Relaxed structures: amorphous Zn58Ge22In14Sn6 oxide

A learned potential made each cell by melting and quenching, and DFT then relaxed it at 0 K.

A cell of the glass, with its volume free (Ge9In6O58Sn3Zn25), relaxed in r2SCAN+rVV10:
101
Lattice="10.7211 0 0 0 10.7211 0 0 0 10.7211" pbc="T T T"
Ge 0.187 2.939 0.218
O 0.466 7.056 0.181
Ge 5.08 3.375 0.309
O 5.891 1.798 0.429
Zn 1.876 10.443 0.535
Zn 7.335 8.768 0.606
Zn 7.334 5.718 0.715
O 9.218 3.168 0.791
In 4.507 7.637 0.846
O 3.42 5.858 1.024
Zn 7.84 1.442 1.217
O 1.15 3.982 1.226
Zn 1.5 5.892 1.344
O 0.01 9.894 1.51
Sn 5.056 0.124 1.613
O 3.144 0.703 1.572
Zn 10.363 7.952 1.759
O 7.036 10.335 1.835
O 4.856 3.681 2.065
O 8.487 8.011 2.325
O 8.014 5.193 2.429
O 0.014 1.858 2.525
Ge 8.964 3.715 2.47
O 4.4 9.016 2.488
Ge 4.129 5.25 2.575
O 5.421 6.455 2.574
O 7.787 2.473 2.925
O 1.168 7.263 2.895
Ge 10.718 0.195 2.97
Zn 1.278 3.301 3.071
O 5.09 1.09 3.446
O 2.628 4.898 3.425
Zn 7.929 9.599 3.405
Zn 3.07 0.981 3.633
Zn 6.012 2.823 3.721
O 10.192 4.203 3.676
Zn 8.431 6.613 3.695
In 2.564 8.666 3.778
O 1.483 10.447 3.761
Zn 5.532 7.872 3.928
O 9.448 10.507 4.106
O 2.231 2.48 4.602
Zn 0.893 6.225 4.556
O 5.047 4.517 4.697
O 3.869 7.38 4.805
O 6.577 9.309 4.796
O 6.966 6.735 5.141
O 9.781 6.731 5.11
Zn 3.187 4.062 5.215
O 3.548 10.333 5.208
Zn 9.37 3.615 5.309
In 5.457 0.188 5.527
O 6.318 2.046 5.611
O 1.514 8.138 5.771
Ge 6.005 5.435 5.912
O 7.566 4.302 6.028
O 2.085 5.461 6.037
Zn 9.571 0.199 6.072
Zn 1.144 1.962 6.065
O 9.877 2.058 6.23
Zn 10.406 8.184 6.39
Zn 2.259 9.933 6.521
Zn 8.864 5.876 6.61
Sn 3.185 7.093 6.677
In 7.041 8.428 6.738
O 8.93 9.306 6.778
O 0.781 0.274 6.931
O 10.16 4.527 6.957
Ge 6.528 2.967 7.095
O 5.232 6.818 7.077
O 2.506 3.044 7.401
O 5.568 4.445 7.43
O 5.946 10.046 7.57
In 1.239 4.789 7.942
O 2.998 8.718 7.896
O 7.836 6.833 7.98
O 5.25 1.943 8.078
Zn 9.485 3.003 8.063
O 7.735 2.327 8.182
O 10.62 7.171 8.239
Ge 3.59 2.283 8.58
O 2.542 6.27 8.573
Zn 1.037 0.693 8.753
O 3.035 0.656 8.862
Zn 6.104 5.971 8.902
Zn 4.172 9.727 9.056
In 6.695 0.612 9.169
O 0.194 3.515 9.259
Ge 9.163 7.057 9.319
Sn 1.578 7.868 9.431
O 0.771 9.669 9.588
O 8.755 8.601 10.029
O 3.607 3.244 10.058
O 8.82 5.63 10.183
O 8.409 0.69 10.272
O 6.119 4.566 10.333
O 5.487 9.986 10.444
Zn 9.831 10.21 10.408
O 0.652 1.299 10.548
O 6.266 7.228 10.566
O 2.998 8.713 10.622

A cell of the glass, with its volume free (Ge10In6O58Sn2Zn25), relaxed in r2SCAN+rVV10:
101
Lattice="10.7985 0 0 0 10.7985 0 0 0 10.7985" pbc="T T T"
O 0.982 2.325 0.281
O 10.57 9.456 0.319
In 3.228 1.314 0.421
In 4.771 4.175 0.547
Zn 7.154 7.849 0.49
Zn 4.696 9.451 0.498
Zn 7.148 0.623 0.562
Zn 1.646 9.368 0.605
O 9.717 4.439 0.723
O 2.723 7.748 0.729
O 8.93 1.432 0.856
Sn 0.964 4.265 0.921
Zn 8.194 3.205 1.241
O 2.858 5.099 1.243
O 5.634 8.097 1.614
O 1.846 0.182 1.741
O 8.552 7.736 1.799
In 9.167 9.72 1.895
O 3.918 2.641 1.962
O 0.677 6.124 1.977
Zn 0.595 1.563 2.085
In 9.397 5.972 2.136
Ge 2.348 6.755 2.152
O 5.688 4.945 2.289
O 4.506 10.487 2.314
O 7.413 10.616 2.527
O 1.066 3.421 2.784
O 6.742 2.532 2.859
Zn 4.987 1.471 3.045
Zn 5.223 6.779 3.048
Zn 3.11 4.02 3.129
O 8.597 4.254 3.174
O 1.981 8.264 3.16
Zn 5.956 9.394 3.171
Zn 2.865 10.041 3.15
Ge 6.771 4.267 3.548
O 3.337 6.119 3.52
O 10.141 1.48 3.717
O 10.218 9.681 3.715
Zn 7.877 1.185 3.816
Zn 10.234 3.448 3.913
O 6.951 6.216 3.933
O 9.704 6.806 4.166
Zn 0.382 8.108 4.201
O 4.744 8.311 4.517
Ge 0.075 0.187 4.722
Ge 8.072 7.236 4.797
O 7.45 8.858 4.847
O 1.818 10.556 4.762
O 4.628 0.877 4.879
O 3.359 3.697 4.997
Zn 2.996 7.559 4.961
O 6.248 4.008 5.199
O 0.309 4.191 5.45
O 7.56 1.551 5.618
O 1.204 7.41 5.824
Zn 5.726 2.236 5.933
Ge 1.908 3.574 5.866
Zn 10.407 5.935 5.866
Sn 3.183 0.485 6.224
O 1.626 1.875 6.213
O 10.207 0.136 6.319
In 5.828 8.815 6.287
O 8.352 6.478 6.365
Zn 6.713 5.187 6.677
O 3.925 9.462 6.938
In 8.322 0.555 7.208
O 5.645 6.872 7.212
O 4.462 1.53 7.459
O 2.205 4.231 7.526
O 6.765 10.07 7.637
Zn 0.616 7.768 7.656
Zn 0.539 1.069 7.756
O 10.628 5.828 7.809
O 1.994 10.614 7.826
O 5.697 3.924 7.911
O 8.208 4.577 8.219
Zn 3.909 3.29 8.254
Zn 8.69 6.469 8.425
O 10.693 2.841 8.517
Ge 0.648 4.417 8.456
O 9.716 8.237 8.553
Ge 3.137 9.372 8.604
Zn 5.725 0.553 8.732
O 7.42 1.777 8.749
O 2.156 7.913 8.739
O 9.788 0.289 8.908
Ge 7.072 3.497 8.958
Ge 5.501 6.995 8.968
O 4.747 8.577 9.345
O 7.139 6.939 9.613
Ge 9.489 9.529 9.703
O 4.514 5.798 9.797
O 1.26 5.145 9.924
Zn 2.714 6.505 9.996
O 3.645 2.971 10.072
Zn 10.055 1.902 10.163
O 3.002 10.21 10.212
O 5.407 0.484 10.635
O 7.984 9.634 10.624
O 6.772 3.663 10.703

A cell of the glass, with its volume free (Ge9In6O58Sn3Zn25), relaxed in r2SCAN+rVV10:
101
Lattice="10.8042 0 0 0 10.8042 0 0 0 10.8042" pbc="T T T"
O 0.052 10.007 0.044
In 7.686 3.035 0.382
Zn 10.73 3.858 0.623
Zn 4.658 5.725 0.73
O 4.947 10.656 0.667
Zn 10.382 0.838 1.043
O 3.922 2.104 1.007
O 9.526 7.919 1.043
O 5.888 4.131 1.11
Zn 6.838 10.627 1.1
In 8.143 6.394 1.228
O 6.138 6.858 1.239
O 8.87 4.492 1.293
O 2.757 8.891 1.363
Sn 0.604 8.533 1.455
Sn 2.957 0.233 1.592
O 1.349 1.404 1.619
O 7.456 1.524 1.837
Ge 4.627 3.341 2.043
O 3.507 4.779 2.131
O 0.546 3.95 2.402
Zn 5.733 8.03 2.554
O 1.007 6.974 2.798
O 6.847 9.613 2.779
O 1.228 9.87 2.939
O 9.666 0.452 2.952
Zn 0.958 2.189 3.298
Zn 9.569 4.322 3.252
Ge 8.252 1.399 3.407
O 8.859 6.243 3.438
O 3.619 0.206 3.478
Sn 1.942 5.003 3.489
O 4.969 2.683 3.619
O 10.042 8.654 3.566
In 2.623 8.463 3.927
Zn 5.428 10.545 3.879
O 4.666 8.423 4.019
Zn 8.262 9.284 4.032
O 8.474 3 4.09
Ge 10.413 6.966 4.111
Ge 0.139 10.216 4.445
O 2.204 3.286 4.462
O 6.965 0.912 4.557
Zn 3.417 1.809 4.565
O 0.144 5.248 4.582
O 2.743 6.415 4.665
O 0.691 1.084 4.837
Zn 6.501 3.047 4.802
O 6.308 4.913 5.052
Zn 7.774 6.019 5.078
O 7.447 7.942 5.215
O 1.445 9.308 5.457
O 9.434 10.185 5.478
O 10.401 7.309 5.879
O 4.991 10.301 5.95
In 5.56 8.286 5.976
Zn 0.972 2.182 6.415
Zn 6.525 0.498 6.507
O 3.037 1.54 6.542
Zn 2.729 5.984 6.513
Zn 5.372 5.111 6.623
Zn 10.577 5.407 6.635
O 5.723 2.51 6.844
Zn 8.716 8.161 6.753
O 4.422 6.935 6.966
O 3.626 4.33 7.054
O 8.57 5.937 7.052
O 0.095 3.666 7.198
Zn 0.884 8.413 7.158
Zn 3.462 10.481 7.163
Zn 9.596 0.121 7.287
Ge 4.039 2.7 7.463
O 7.9 0.82 7.697
O 6.878 8.738 7.686
O 1.413 6.482 7.857
O 9.949 9.005 8.03
O 0.234 1.137 8.065
O 2.265 9.424 8.218
Zn 7.071 2.382 8.368
O 6.144 5.26 8.47
Ge 7.888 5.46 8.601
O 5.066 0.026 8.714
Zn 10.272 2.891 8.833
Zn 4.877 6.633 8.833
O 8.31 3.793 9.065
Ge 6.209 9.51 9.109
O 3.804 2.425 9.15
Zn 1.167 0.105 9.303
Ge 1.635 6.066 9.591
O 5.061 8.303 9.739
O 8.332 6.639 9.823
O 0.712 4.665 9.925
In 9.315 8.66 9.925
O 3.389 6.156 10.049
O 6.315 1.894 10.097
In 3.09 8.826 10.084
Ge 4.625 1.2 10.208
O 2.817 0.2 10.32
O 7.513 9.751 10.273
O 1.157 7.6 10.385
O 9.761 2.274 10.704

A cell of the glass, with its volume free (Ge10In6O58Sn2Zn25), relaxed in r2SCAN+rVV10:
101
Lattice="10.9153 0 0 0 10.9153 0 0 0 10.9153" pbc="T T T"
Ge 8.074 8.296 0.051
Ge 10.764 9.835 0.057
Zn 4.207 0.161 0.519
O 7.727 6.646 0.545
Ge 0.086 3.483 0.609
O 6.55 3.902 0.601
O 9.513 4.388 0.823
O 6.05 0.589 0.906
O 1.651 4.156 1.019
Zn 2.928 2.694 1.252
Zn 5.42 5.462 1.316
O 8.1 9.485 1.349
Zn 1.844 5.997 1.697
Zn 9.255 6.146 1.724
Zn 6.386 2.4 1.78
O 0.138 9.861 1.762
O 2.97 0.767 1.854
O 8.244 1.508 1.923
O 3.751 6.455 1.993
O 0.003 2.365 2.079
O 4.977 9.316 2.099
O 0.126 6.487 2.412
In 6.661 10.385 2.709
Zn 1.668 10.6 2.717
Ge 9.34 2.352 2.945
Zn 0.31 8.282 3.014
Sn 3.925 8.04 3.14
O 3.348 3.095 3.179
O 5.723 4.826 3.164
O 5.836 1.403 3.37
O 2.163 8.817 3.38
Zn 3.874 1.039 3.631
O 8.607 6.546 3.588
O 8.793 3.831 3.747
Zn 1.347 2.511 3.76
Ge 4.35 4.221 4.088
Zn 7.338 5.186 4.124
Zn 10.261 5.63 4.162
O 0.724 4.202 4.263
O 1.939 0.834 4.358
O 7.716 9.88 4.427
O 9.831 1.619 4.51
O 3.297 5.574 4.552
Zn 8.521 8.123 4.646
O 10.399 8.986 4.594
O 4.797 8.165 4.909
Zn 6.006 1.519 5.273
Ge 1.749 5.176 5.313
O 0.774 6.603 5.346
O 4.638 0.162 5.399
O 4.974 3.292 5.427
In 9.46 10.695 5.384
Zn 9.279 3.152 5.713
O 7.247 5.452 6.001
Ge 4.464 9.459 6.062
Zn 1.947 0.34 6.215
O 7.366 2.31 6.389
In 0.366 8.368 6.465
O 2.103 4.033 6.601
O 9.938 4.662 6.647
O 9.107 7.767 6.63
O 2.826 9.493 6.723
O 0.12 10.517 6.819
In 6.127 4.043 7.049
O 4.543 5.555 7.186
O 8.207 10.698 7.151
O 5.633 9.047 7.335
Sn 8.559 5.94 7.51
O 9.688 2.077 7.697
Zn 7.724 8.893 7.674
O 2.011 1.439 7.811
Ge 8.043 1.413 7.799
Ge 3.323 4.44 7.789
Zn 5.412 7.062 7.916
O 4.476 3.151 8.248
O 1.144 7.876 8.252
Zn 10.46 3.913 8.43
O 7.24 7.138 8.468
O 7.534 4.361 8.563
In 0.247 0.826 8.676
Zn 2.512 9.185 8.778
Zn 3.455 1.444 9
O 2.339 5.206 9.004
O 7.096 1.522 9.226
O 9.797 5.648 9.178
O 4.015 7.77 9.223
Zn 5.371 9.417 9.313
Zn 0.253 6.907 9.599
O 3.907 10.519 9.575
O 7.243 9.369 9.787
O 0.182 2.792 9.919
O 1.2 10.219 9.938
Ge 3.213 6.405 10.025
Zn 5.269 3.5 10.107
O 9.754 0.212 10.261
Zn 8.038 4.781 10.393
O 4.576 5.408 10.501
O 9.865 8.304 10.553
O 3.977 2.212 10.699
In 7.81 0.402 10.856
O 1.803 6.993 10.89

A cell of the glass, with its volume free (Ge10In6O58Sn2Zn25), relaxed in r2SCAN+rVV10:
101
Lattice="10.8352 0 0 0 10.8352 0 0 0 10.8352" pbc="T T T"
O 4.965 3.779 0.119
O 10.83 4.871 0.145
O 8.572 3.012 0.345
Zn 0.292 6.963 0.322
O 7.651 10.815 0.273
Ge 3.782 5.072 0.464
O 2.16 7.665 0.549
O 10.358 8.868 0.458
Ge 6.522 6.882 0.564
O 1.753 1.071 0.683
O 4.781 6.571 0.91
Zn 3.492 0.117 1.232
Ge 9.768 4.023 1.202
O 4.883 9.261 1.241
In 6.788 3.796 1.352
O 9.989 0.49 1.718
O 2.724 4.729 1.75
Ge 0.618 1.462 1.945
Zn 7.875 0.845 1.99
O 7.22 7.438 2.055
Sn 3.427 8 2.057
Zn 0.334 8.944 2.186
O 10.705 3.023 2.332
O 10.609 7.002 2.447
O 8.722 4.721 2.451
O 2.246 9.598 2.562
O 4.439 0.992 2.678
Zn 6.249 9.193 2.666
O 5.629 4.657 2.839
O 7.294 2.392 2.939
Zn 8.815 6.662 2.973
O 7.759 10.151 3.262
O 1.51 1.296 3.458
O 4.967 8.028 3.542
Zn 3.149 4.795 3.632
O 2.609 6.934 3.614
Zn 5.998 6.294 3.683
Ge 3.286 1.484 3.844
Zn 9.036 3.016 3.814
Zn 5.779 3.087 4.007
Zn 0.703 6.473 4.032
O 10.537 9.471 3.985
O 3.838 3.05 4.416
Zn 1.546 10.162 4.396
Ge 9.095 10.347 4.399
O 9.414 1.21 4.596
O 1.447 4.773 4.652
O 7.694 6.63 4.653
O 4.598 5.828 5.232
In 3.725 7.782 5.238
O 3.068 0.486 5.281
O 9.589 3.861 5.493
Zn 7.092 8.137 5.765
O 2.062 8.871 5.821
O 6.37 3.679 5.908
O 10.507 6.289 5.897
O 8.251 9.727 5.899
Ge 0.453 4.336 6.008
Zn 10.275 1.498 6.344
In 8.501 5.507 6.326
O 0.951 2.628 6.422
O 5.28 8.574 6.356
Ge 5.023 4.713 6.513
O 10.788 10.447 6.665
In 2.88 1.887 6.885
O 3.599 3.907 7.044
Zn 6.621 2.102 7.13
Ge 1.397 9.685 7.286
O 4.859 1.273 7.414
O 8.488 1.333 7.357
O 7.718 7.183 7.414
Zn 4.775 10.158 7.481
Zn 0.34 6.949 7.588
Ge 8.308 10.41 7.569
O 0.801 4.926 7.725
O 5.608 5.557 7.945
O 2.303 0.119 8.096
Zn 5.761 7.508 8.11
O 8.676 4.311 8.182
O 6.697 10.188 8.209
O 1.473 8.278 8.342
Zn 2.462 4.45 8.568
O 9.251 9.591 8.802
O 4.473 8.728 8.946
O 6.664 2.718 9.015
O 2.653 2.593 9.05
Zn 6.924 4.663 9.054
Zn 8.614 7.724 9.073
Zn 8.67 2.428 9.211
Zn 10.186 4.895 9.163
O 10.221 6.818 9.331
In 4.679 2.239 9.485
Zn 1.411 1.237 9.584
Zn 2.934 7.799 9.625
O 10.282 1.279 9.657
O 3.159 5.708 9.77
O 6.887 7.961 10.065
In 5.892 9.881 10.234
O 4.5 0.516 10.469
Sn 9.584 10.511 10.637
O 7.257 5.406 10.831
